Relaxed surfaces of LiNa4C2N7 (I4/mmm)

Miller indices refer to the conventional cell with roughly a = 6.9 Å, c = 7.0 Å. A slab's termination, or an adsorbate's site, needn't be the most stable one. Unless it was free, the lattice is the bulk crystal's, which may come from another functional.

A (213) slab (12 C, 6 Li, 42 N and 24 Na atoms), relaxed in r2SCAN with the first 36 atoms held:
84
Lattice="6.0399 0 0 -2.0409 15.018 0 0 0 26.7044" pbc="T T F"
N 3.247 9.356 11.15
N -1.372 14.374 11.211
Li 1.958 1.087 11.814
Na 4.978 1.087 11.814
N 1.277 6.093 11.815
Na 0.938 8.596 11.814
C 3.958 8.596 11.814
N 0.599 11.099 11.812
N 3.247 2.818 12.416
N 4.668 7.836 12.478
Na 0.938 3.771 12.748
C 3.958 3.771 12.748
N -0.083 11.28 12.748
Na 2.937 11.28 12.748
N 1.207 14.724 13.019
N 4.668 4.724 13.08
N 0.599 1.449 13.682
Li -0.083 6.455 13.683
Na 2.937 6.455 13.683
N -0.764 11.462 13.685
Na -1.103 13.964 13.683
C 1.917 13.964 13.683
N 1.207 8.186 14.286
N 2.627 13.204 14.347
N -0.083 1.63 14.618
Na 2.937 1.63 14.618
Na -1.103 9.139 14.618
C 1.917 9.139 14.618
N 1.207 5.075 14.889
N 2.627 10.093 14.95
N 5.275 1.812 15.555
C 1.917 4.314 15.553
Na 4.937 4.314 15.553
N 4.598 6.817 15.551
Na 0.896 11.823 15.553
Li 3.916 11.823 15.553
N 3.051 14.928 8.07
Na 0.513 5.806 8.222
N 4.284 7.227 8.196
Na 3.519 12.509 8.186
N 1.734 10.955 8.419
C 0.8 11.763 8.46
Li 3.868 5.421 8.621
N -0.15 12.542 8.586
Na 2.388 8.689 8.737
N 4.303 0.308 8.828
C -0.805 7.716 8.82
Na -0.766 14.928 8.958
N 5.173 4.21 9.311
N 0.187 8.105 9.437
N 3.496 0.703 9.599
N 2.313 5.439 9.815
C -0.123 3.372 9.858
Na -0.857 10.405 9.89
Na 3.019 3.054 10.069
Li 2.27 10.877 10.338
N 0.608 2.566 10.417
N 3.185 12.499 10.665
N 1.797 5.77 10.82
Na 0.912 13.437 10.902
C 3.927 13.434 10.948
Na 4.912 6.013 11.056
N 2.645 3.528 16.153
N -0.846 13.814 16.155
N 3.978 6.992 16.543
Na 2.816 14.423 16.469
C -0.071 14.705 16.523
N -0.954 10.638 16.657
N 2.742 0.584 16.868
Na 0.895 6.899 16.953
Li 3.815 2.328 17.166
C -0.132 9.853 17.19
Na 2.894 9.692 17.415
Na 1.059 2.336 17.539
N 3.369 7.166 17.523
N 0.671 9.096 17.685
N 2.49 12.365 17.698
N 4.99 3.527 18.067
Na -1.18 12.391 18.195
C -0.119 4.316 18.331
N 0.837 5.041 18.528
N 1.65 12.532 18.534
Na 3.116 4.968 18.614
N 0.839 12.694 19.342

A (100) slab (6 C, 3 Li, 21 N and 12 Na atoms), relaxed in r2SCAN:
42
Lattice="6.9503 0 0 0 7.0219 0 0 0 25.2454" pbc="T T F"
Na 4.843 1.745 7.658
Na 2.107 5.277 7.658
N 3.475 3.511 7.863
N 6.808 2.345 8.996
N 0 3.511 8.989
N 0.142 4.677 8.996
C 3.475 3.511 9.092
C 3.475 0 9.212
N 4.71 0.045 9.216
N 2.24 6.977 9.216
Li 0 0 9.444
N 3.475 3.511 10.334
Na 1.762 1.813 10.779
Na 5.189 5.208 10.779
Na 5.204 1.796 10.923
Na 1.747 5.226 10.923
N 0 0 11.394
C 0 0 12.623
N 3.475 0 12.623
N 3.475 1.172 12.623
C 0 3.511 12.623
N 1.234 3.511 12.623
Li 3.475 3.511 12.623
N 5.716 3.511 12.623
N 3.475 5.849 12.623
N 0 0 13.851
Na 1.747 1.796 14.322
Na 5.204 5.226 14.322
Na 5.189 1.813 14.466
Na 1.762 5.208 14.466
N 3.475 3.511 14.911
Li 0 0 15.802
N 2.24 0.045 16.029
C 3.475 0 16.033
N 4.71 6.977 16.029
N 0.142 2.345 16.249
C 3.475 3.511 16.153
N 6.808 4.677 16.249
N 0 3.511 16.256
N 3.475 3.511 17.383
Na 2.107 1.745 17.587
Na 4.843 5.277 17.587

A (101) slab (6 C, 3 Li, 21 N and 12 Na atoms), relaxed in r2SCAN with the first 14 atoms held:
42
Lattice="6.0399 0 0 2.0409 5.6846 0 0 0 28.0464" pbc="T T F"
N 5.288 0.98 12.35
Li 3.999 2.813 12.35
Na 7.019 2.813 12.35
N 2.71 4.646 12.35
Na 5.019 5.655 12.35
C 8.039 5.655 12.35
N 5.288 3.72 13.942
N 2.64 1.857 13.995
N 1.958 1.377 14.82
Na 4.978 1.377 14.82
Na 2.979 4.22 14.82
C 5.998 4.22 14.82
N 1.277 0.898 15.644
N 6.708 4.719 15.697
Na 2.934 0.032 7.354
N 4.717 1.802 7.413
Na 1.021 2.751 7.354
C 4.004 2.817 7.396
N 3.29 3.83 7.413
Li 0.025 0.018 7.739
N 6.686 4.704 8.848
N 1.286 0.904 8.916
N 6.041 4.25 9.725
C 2 1.407 9.797
Na 5 1.405 9.94
Na 3.012 4.231 9.94
N 5.393 3.794 10.583
N 2.704 1.903 10.664
N 4.677 1.782 17.216
C 3.968 2.792 17.222
N 3.258 3.8 17.216
Na 6.98 2.807 17.402
Na 5.001 5.621 17.402
Li 7.977 5.612 17.46
N 1.096 0.771 18.866
N 6.675 4.696 19.01
C 1.923 1.353 19.595
Na 4.954 1.416 19.826
Na 3.007 4.184 19.826
N 5.976 4.204 19.838
N 2.738 1.926 20.287
N 5.292 3.723 20.643

A (312) slab (12 C, 6 Li, 42 N and 24 Na atoms), relaxed in r2SCAN with the first 40 atoms held:
84
Lattice="6.0399 0 0 2.1238 15.073 0 0 0 27.8821" pbc="T T F"
Na 1.02 5.89 11.467
C 4.04 5.89 11.467
C 2.082 13.427 11.467
Na 5.102 13.427 11.467
N 2.722 9.299 11.776
N 7.412 14.38 11.797
N 5.371 11.076 12.337
Na 0.979 1.039 12.398
Li 3.999 1.039 12.398
N 2.041 8.575 12.398
Na 5.061 8.575 12.398
N 4.75 6.075 12.459
N 2.71 2.771 12.999
N 1.359 7.852 13.02
C 1.999 3.724 13.33
Na 5.019 3.724 13.33
Na 3.061 11.261 13.33
C 6.081 11.261 13.33
N 4.763 14.669 13.639
N 1.289 4.678 13.66
N 5.288 1.374 14.2
Na 3.02 6.41 14.261
Li 6.04 6.41 14.261
N 6.791 11.445 14.322
N 4.082 13.946 14.261
Na 7.102 13.946 14.261
N 4.75 8.141 14.862
N 3.4 13.223 14.883
Na 2.979 1.558 15.193
C 5.998 1.558 15.193
C 4.04 9.095 15.193
Na 7.06 9.095 15.193
N 4.681 4.967 15.502
N 3.33 10.049 15.523
Na 0.979 4.244 16.124
N 3.999 4.244 16.124
N 1.289 6.745 16.063
Li 2.041 11.78 16.124
Na 5.061 11.78 16.124
N 0.669 1.743 16.185
Na 0.694 2.661 7.562
N 2.44 4.338 7.569
C 3.426 3.642 7.829
N 4.433 3.01 8.168
Na 5.066 5.322 8.688
N 1.058 0.813 8.88
Li 1.894 5.477 9.021
Na 4.829 0.794 9.376
N 6.751 7.23 9.385
Na 3.097 7.973 9.596
C 6.007 8.181 9.643
C 1.891 0.698 9.758
N 5.262 9.128 9.939
N 0.701 4.044 10.057
Na 3.042 3.069 10.398
N 3.352 5.735 10.45
Na 7.023 10.83 10.603
N 2.747 0.612 10.669
N 6.072 3.295 10.66
Li 4.083 10.748 10.9
N 2.758 12.419 11.17
N 5.401 2.544 11.252
N 6.834 13.597 16.679
N 3.33 3.507 16.758
C 2.136 6.977 16.957
C 6.111 14.516 17.035
Na 5.157 7.131 17.105
Na 3.105 14.339 17.138
N 3.259 0.382 17.386
N 6.776 10.391 17.365
Li 1.968 1.766 17.641
Na 4.929 1.962 17.818
N 2.966 7.217 17.811
Na 3.113 9.576 17.985
N 6.093 9.695 18.048
N 3.35 12.113 17.982
N 5.426 9.011 18.709
C 4.213 12.434 18.828
Na 7.17 12.282 18.857
N 1.019 1.239 19.355
N 5.064 12.76 19.638
N 6.007 1.205 19.902
Na 5.098 14.986 19.974
N 4.951 1.185 20.39
